Relaxed structures from a DFT study of MoO2Cl2 adsorbed on bare Ni(111)

They can include metastable forms and reference structures, such as a clean host or a free molecule. Learned potentials proposed many of the starting structures, and made any amorphous part.

A slab (Cl2MoNi64O2, net moment 49.3 μB), relaxed in r2SCAN+rVV10 with the first 32 atoms held:
69
Lattice="9.8011 0 0 -4.9006 8.488 0 0 0 27" pbc="T T F"
Ni 0 1.415 5
Ni 2.45 1.415 5
Ni 4.901 1.415 5
Ni 7.351 1.415 5
Ni -1.225 3.537 5
Ni 1.225 3.537 5
Ni 3.675 3.537 5
Ni 6.126 3.537 5
Ni -2.45 5.659 5
Ni 0 5.659 5
Ni 2.45 5.659 5
Ni 4.901 5.659 5
Ni -3.675 7.781 5
Ni -1.225 7.781 5
Ni 1.225 7.781 5
Ni 3.675 7.781 5
Ni 1.225 0.707 7.001
Ni 3.675 0.707 7.001
Ni 6.126 0.707 7.001
Ni 8.576 0.707 7.001
Ni 0 2.829 7.001
Ni 2.45 2.829 7.001
Ni 4.901 2.829 7.001
Ni 7.351 2.829 7.001
Ni -1.225 4.951 7.001
Ni 1.225 4.951 7.001
Ni 3.675 4.951 7.001
Ni 6.126 4.951 7.001
Ni -2.45 7.073 7.001
Ni 0 7.073 7.001
Ni 2.45 7.073 7.001
Ni 4.901 7.073 7.001
Ni 2.47 0 8.993
Ni -1.217 2.124 8.987
Ni 1.235 2.133 8.994
Ni 3.693 2.119 8.992
Ni 6.135 2.112 8.985
Ni -2.435 4.244 8.978
Ni 0.023 4.235 8.995
Ni 2.46 4.241 8.985
Ni 4.905 4.231 8.991
Ni -3.664 6.359 8.983
Ni -1.21 6.367 8.983
Ni 1.241 6.36 9.018
Ni 3.67 6.356 8.998
Ni -4.893 8.486 8.981
Ni 0.012 8.467 9.024
Ni 2.446 8.475 9.01
Ni 2.451 1.405 10.944
Ni 0.008 1.406 10.966
Ni 4.938 1.427 10.957
Ni 7.381 1.425 10.969
Ni -1.216 3.525 10.98
Ni 1.225 3.529 11.027
Ni 3.727 3.513 11.004
Ni 6.162 3.527 10.967
Ni -2.458 5.631 10.961
Ni -0.022 5.625 10.961
Ni 2.492 5.638 11.015
Ni 4.947 5.662 10.951
Ni -3.688 7.781 10.962
Ni 3.723 7.787 10.966
Ni -1.277 7.804 11.052
Ni 1.305 7.788 11.093
Cl 2.564 4.175 12.827
Mo -0.095 6.679 13.047
O -1.44 7.808 13
O 1.382 7.621 13.065
Cl -0.391 5.091 14.64

A slab (Cl2MoNi64O2, net moment 49.3 μB), relaxed in r2SCAN+rVV10 with the first 32 atoms held:
69
Lattice="9.8011 0 0 -4.9006 8.488 0 0 0 27" pbc="T T F"
Ni 0 1.415 5
Ni 2.45 1.415 5
Ni 4.901 1.415 5
Ni 7.351 1.415 5
Ni -1.225 3.537 5
Ni 1.225 3.537 5
Ni 3.675 3.537 5
Ni 6.126 3.537 5
Ni -2.45 5.659 5
Ni 0 5.659 5
Ni 2.45 5.659 5
Ni 4.901 5.659 5
Ni -3.675 7.781 5
Ni -1.225 7.781 5
Ni 1.225 7.781 5
Ni 3.675 7.781 5
Ni 1.225 0.707 7.001
Ni 3.675 0.707 7.001
Ni 6.126 0.707 7.001
Ni 8.576 0.707 7.001
Ni 0 2.829 7.001
Ni 2.45 2.829 7.001
Ni 4.901 2.829 7.001
Ni 7.351 2.829 7.001
Ni -1.225 4.951 7.001
Ni 1.225 4.951 7.001
Ni 3.675 4.951 7.001
Ni 6.126 4.951 7.001
Ni -2.45 7.073 7.001
Ni 0 7.073 7.001
Ni 2.45 7.073 7.001
Ni 4.901 7.073 7.001
Ni -2.425 8.486 8.947
Ni -1.209 2.126 9.027
Ni 1.209 2.102 9.03
Ni 3.676 2.123 8.988
Ni 6.14 2.121 8.991
Ni -2.437 4.241 8.992
Ni 0.002 4.236 8.99
Ni 2.452 4.237 8.982
Ni 4.907 4.262 9.021
Ni -3.653 6.331 9.007
Ni 1.22 6.347 9.015
Ni -1.221 6.353 8.993
Ni 3.691 6.372 9.022
Ni -4.886 8.478 8.972
Ni 0.004 8.479 8.979
Ni 2.46 8.478 8.972
Ni -3.561 7.773 10.877
Ni 2.481 1.407 10.984
Ni 4.908 1.408 10.973
Ni 7.312 1.418 10.959
Ni -1.208 3.488 11.013
Ni 1.269 3.5 10.971
Ni 3.683 3.518 10.976
Ni 6.106 3.499 10.965
Ni -2.439 5.646 11.024
Ni 2.45 5.633 10.967
Ni 0.053 5.661 11.018
Ni -1.178 7.812 10.957
Ni 1.224 7.777 10.958
Ni 3.643 7.802 10.984
Ni 0.014 1.381 11.075
Ni 4.899 5.634 11.132
O 8.969 0.243 12.732
Cl -1.2 4.907 12.802
Mo -4.365 7.577 12.955
O 4.873 5.928 13.105
Cl -2.773 8.237 14.431

A slab (Cl2MoNi64O2, net moment 38.9 μB), relaxed in rev-vdW-DF2 with the first 32 atoms held:
69
Lattice="9.8913 0 0 -4.9457 8.5661 0 0 0 27.2484" pbc="T T F"
Ni 0 1.428 5.046
Ni 2.472 1.428 5.046
Ni 4.946 1.428 5.046
Ni 7.419 1.428 5.046
Ni -1.236 3.57 5.046
Ni 1.236 3.57 5.046
Ni 3.709 3.57 5.046
Ni 6.182 3.57 5.046
Ni -2.473 5.711 5.046
Ni 0 5.711 5.046
Ni 2.473 5.711 5.046
Ni 4.946 5.711 5.046
Ni -3.709 7.853 5.046
Ni -1.236 7.853 5.046
Ni 1.236 7.853 5.046
Ni 3.709 7.853 5.046
Ni 1.236 0.714 7.065
Ni 3.709 0.714 7.065
Ni 6.182 0.714 7.065
Ni 8.655 0.714 7.065
Ni 0 2.855 7.065
Ni 2.472 2.855 7.065
Ni 4.946 2.855 7.065
Ni 7.419 2.855 7.065
Ni -1.236 4.997 7.065
Ni 1.236 4.997 7.065
Ni 3.709 4.997 7.065
Ni 6.182 4.997 7.065
Ni -2.473 7.138 7.065
Ni 0 7.138 7.065
Ni 2.473 7.138 7.065
Ni 4.946 7.138 7.065
Ni 4.975 0.011 9.025
Ni -1.23 6.412 9.048
Ni -1.224 2.143 9.072
Ni 1.257 2.131 9.109
Ni 3.699 2.129 9.098
Ni 6.189 2.148 9.064
Ni -2.465 4.275 9.06
Ni 0.01 4.298 9.112
Ni 2.476 4.278 9.072
Ni 4.95 4.298 9.109
Ni 1.233 6.424 9.101
Ni 3.718 6.418 9.087
Ni 6.179 6.424 9.074
Ni -4.943 8.565 9.069
Ni -2.488 8.562 9.088
Ni 2.466 8.55 9.11
Ni -1.206 7.907 10.928
Ni 4.981 1.472 11.042
Ni -0.006 1.437 11.062
Ni 7.434 1.439 11.074
Ni -1.235 3.549 11.082
Ni 6.203 3.549 11.072
Ni 1.247 3.562 11.083
Ni 3.71 3.564 11.074
Ni -2.481 5.664 11.054
Ni 2.492 5.681 11.057
Ni -3.71 7.841 11.106
Ni 3.691 7.866 11.061
Ni 2.481 1.418 11.229
Ni 0.003 5.673 11.208
Ni 4.95 5.682 11.172
Ni 1.27 7.88 11.168
O -0.095 7.142 12.453
Mo -1.856 6.72 13.111
Cl 5.453 6.798 13.158
Cl 2.771 0.609 13.425
O -1.685 5.564 14.331

A slab (Cl2MoNi64O2, net moment 39.5 μB), relaxed in vdW-DF2 with the first 32 atoms held:
69
Lattice="10.2343 0 0 -5.1172 8.8632 0 0 0 28.1934" pbc="T T F"
Ni 0 1.478 5.221
Ni 2.558 1.478 5.221
Ni 5.118 1.478 5.221
Ni 7.676 1.478 5.221
Ni -1.279 3.693 5.221
Ni 1.279 3.693 5.221
Ni 3.837 3.693 5.221
Ni 6.397 3.693 5.221
Ni -2.558 5.909 5.221
Ni 0 5.909 5.221
Ni 2.558 5.909 5.221
Ni 5.118 5.909 5.221
Ni -3.837 8.125 5.221
Ni -1.279 8.125 5.221
Ni 1.279 8.125 5.221
Ni 3.837 8.125 5.221
Ni 1.279 0.738 7.31
Ni 3.837 0.738 7.31
Ni 6.397 0.738 7.31
Ni 8.955 0.738 7.31
Ni 0 2.954 7.31
Ni 2.558 2.954 7.31
Ni 5.118 2.954 7.31
Ni 7.676 2.954 7.31
Ni -1.279 5.17 7.31
Ni 1.279 5.17 7.31
Ni 3.837 5.17 7.31
Ni 6.397 5.17 7.31
Ni -2.558 7.386 7.31
Ni 0 7.386 7.31
Ni 2.558 7.386 7.31
Ni 5.118 7.386 7.31
Ni 0.008 0.001 9.375
Ni -1.272 2.224 9.386
Ni 1.284 2.216 9.385
Ni 3.844 2.217 9.383
Ni 6.4 2.218 9.383
Ni -2.557 4.43 9.371
Ni 2.561 4.434 9.382
Ni 5.122 4.45 9.414
Ni 0.003 4.458 9.425
Ni -1.283 6.644 9.396
Ni 1.276 6.642 9.401
Ni 3.858 6.638 9.424
Ni 6.386 6.648 9.389
Ni -2.534 8.851 9.421
Ni 0 8.856 9.389
Ni 2.558 8.854 9.39
Ni 5.123 1.496 11.44
Ni 6.403 3.649 11.44
Ni 3.823 3.678 11.446
Ni -2.615 5.87 11.446
Ni 2.566 5.897 11.441
Ni 3.847 8.148 11.446
Ni -3.847 8.16 11.432
Ni 1.346 8.161 11.445
Ni 0.004 1.487 11.453
Ni 2.555 1.496 11.458
Ni 7.69 1.481 11.456
Ni -1.285 3.67 11.456
Ni 1.282 3.686 11.456
Ni -1.287 8.164 11.514
Ni 0.01 5.884 11.557
Ni 5.108 5.906 11.613
O -0.476 7.13 13.061
Mo -2.022 6.34 13.806
Cl 5.604 5.849 13.881
O -1.555 4.906 14.607
Cl -2.599 8.136 15.194

A slab (Cl2MoNi64O2, net moment 38.9 μB), relaxed in rev-vdW-DF2 with the first 32 atoms held:
69
Lattice="9.8913 0 0 -4.9457 8.5661 0 0 0 27.2484" pbc="T T F"
Ni 0 1.428 5.046
Ni 2.472 1.428 5.046
Ni 4.946 1.428 5.046
Ni 7.419 1.428 5.046
Ni -1.236 3.57 5.046
Ni 1.236 3.57 5.046
Ni 3.709 3.57 5.046
Ni 6.182 3.57 5.046
Ni -2.473 5.711 5.046
Ni 0 5.711 5.046
Ni 2.473 5.711 5.046
Ni 4.946 5.711 5.046
Ni -3.709 7.853 5.046
Ni -1.236 7.853 5.046
Ni 1.236 7.853 5.046
Ni 3.709 7.853 5.046
Ni 1.236 0.714 7.065
Ni 3.709 0.714 7.065
Ni 6.182 0.714 7.065
Ni 8.655 0.714 7.065
Ni 0 2.855 7.065
Ni 2.472 2.855 7.065
Ni 4.946 2.855 7.065
Ni 7.419 2.855 7.065
Ni -1.236 4.997 7.065
Ni 1.236 4.997 7.065
Ni 3.709 4.997 7.065
Ni 6.182 4.997 7.065
Ni -2.473 7.138 7.065
Ni 0 7.138 7.065
Ni 2.473 7.138 7.065
Ni 4.946 7.138 7.065
Ni 1.238 2.133 9.067
Ni 3.711 2.138 9.07
Ni 6.185 2.137 9.062
Ni -1.232 2.152 9.096
Ni -2.467 4.282 9.082
Ni 0 4.281 9.082
Ni 2.479 4.283 9.065
Ni 4.947 4.297 9.088
Ni -3.698 6.408 9.107
Ni -1.234 6.416 9.08
Ni 1.23 6.412 9.091
Ni 3.729 6.432 9.118
Ni -2.469 8.56 9.054
Ni 0.004 8.559 9.066
Ni 2.489 8.551 9.087
Ni 4.94 8.557 9.077
Ni 6.166 3.516 11.045
Ni 0.022 1.433 11.059
Ni 2.483 1.42 11.072
Ni 4.94 1.417 11.069
Ni 7.391 1.431 11.056
Ni -1.227 3.515 11.122
Ni 1.271 3.542 11.053
Ni 3.699 3.534 11.061
Ni -2.477 5.724 11.112
Ni 0.049 5.726 11.123
Ni 2.469 5.688 11.051
Ni -3.669 7.883 11.058
Ni -1.231 7.883 11.054
Ni 1.219 7.861 11.058
Ni 4.946 5.63 11.191
Ni 3.656 7.895 11.191
Cl -1.206 4.969 12.857
O 5.09 5.579 13.142
Mo 5.316 7.331 13.142
O 3.715 8.073 13.151
Cl -3.099 8.15 14.666

A slab (Cl2MoNi64O2, net moment 39.4 μB), relaxed in vdW-DF2 with the first 32 atoms held:
69
Lattice="10.2343 0 0 -5.1172 8.8632 0 0 0 28.1934" pbc="T T F"
Ni 0 1.478 5.221
Ni 2.558 1.478 5.221
Ni 5.118 1.478 5.221
Ni 7.676 1.478 5.221
Ni -1.279 3.693 5.221
Ni 1.279 3.693 5.221
Ni 3.837 3.693 5.221
Ni 6.397 3.693 5.221
Ni -2.558 5.909 5.221
Ni 0 5.909 5.221
Ni 2.558 5.909 5.221
Ni 5.118 5.909 5.221
Ni -3.837 8.125 5.221
Ni -1.279 8.125 5.221
Ni 1.279 8.125 5.221
Ni 3.837 8.125 5.221
Ni 1.279 0.738 7.31
Ni 3.837 0.738 7.31
Ni 6.397 0.738 7.31
Ni 8.955 0.738 7.31
Ni 0 2.954 7.31
Ni 2.558 2.954 7.31
Ni 5.118 2.954 7.31
Ni 7.676 2.954 7.31
Ni -1.279 5.17 7.31
Ni 1.279 5.17 7.31
Ni 3.837 5.17 7.31
Ni 6.397 5.17 7.31
Ni -2.558 7.386 7.31
Ni 0 7.386 7.31
Ni 2.558 7.386 7.31
Ni 5.118 7.386 7.31
Ni -1.279 2.233 9.415
Ni 1.277 2.207 9.373
Ni 3.834 2.212 9.38
Ni 6.395 2.211 9.368
Ni -2.557 4.433 9.394
Ni -0.006 4.43 9.396
Ni 2.563 4.434 9.372
Ni 5.114 4.454 9.406
Ni -3.829 6.633 9.435
Ni -1.281 6.638 9.39
Ni 1.265 6.633 9.411
Ni 3.859 6.657 9.44
Ni 2.576 8.844 9.405
Ni -2.568 8.852 9.374
Ni 0 8.855 9.373
Ni 5.109 8.851 9.396
Ni 0.019 1.491 11.429
Ni 5.101 1.466 11.449
Ni 7.631 1.484 11.433
Ni 6.366 3.627 11.415
Ni 1.316 3.662 11.427
Ni 3.817 3.652 11.442
Ni 2.546 5.88 11.427
Ni 1.246 8.137 11.439
Ni -1.283 8.165 11.426
Ni 2.561 1.471 11.452
Ni -1.277 3.625 11.514
Ni -2.568 5.926 11.481
Ni 0.054 5.931 11.513
Ni -3.804 8.162 11.488
Ni 5.112 5.806 11.592
Ni 3.755 8.182 11.593
Cl -1.248 5.139 13.339
O 5.298 5.822 13.615
Mo 5.49 7.596 13.633
O 3.869 8.339 13.62
Cl -3.267 8.447 15.197
